Relaxed structures from a DFT study of the gas-phase insertion HfF4 + SiCl2 → Hf(SiCl2F)F3

They can include metastable forms and fragments. Learned potentials proposed many of the starting structures.

A free molecule (2 Cl, 4 F, 1 Hf and 1 Si atoms, singlet), relaxed in ωB97X-D3(BJ):
8
pbc="F F F"
Hf -0.319 -1.227 0.07
F -1.037 -1.727 1.755
F -1.695 -1.656 -1.167
F 1.278 -2.245 -0.072
F -0.884 2.566 -0.094
Si 0.146 1.402 0.254
Cl 1.819 2.323 0.948
Cl 0.692 0.564 -1.694

An intermediate (2 Cl, 4 F, 1 Hf and 1 Si atoms, singlet), relaxed in ωB97X-D3(BJ):
8
pbc="F F F"
Hf 0.259 0.762 -0.016
F 0.992 1.334 1.638
F -1.138 2.017 -0.288
F -1.171 -0.657 1.058
F 1.569 1.264 -1.289
Cl -0.954 -0.925 -1.686
Si -0.875 -2.143 0.209
Cl 1.319 -1.653 0.375
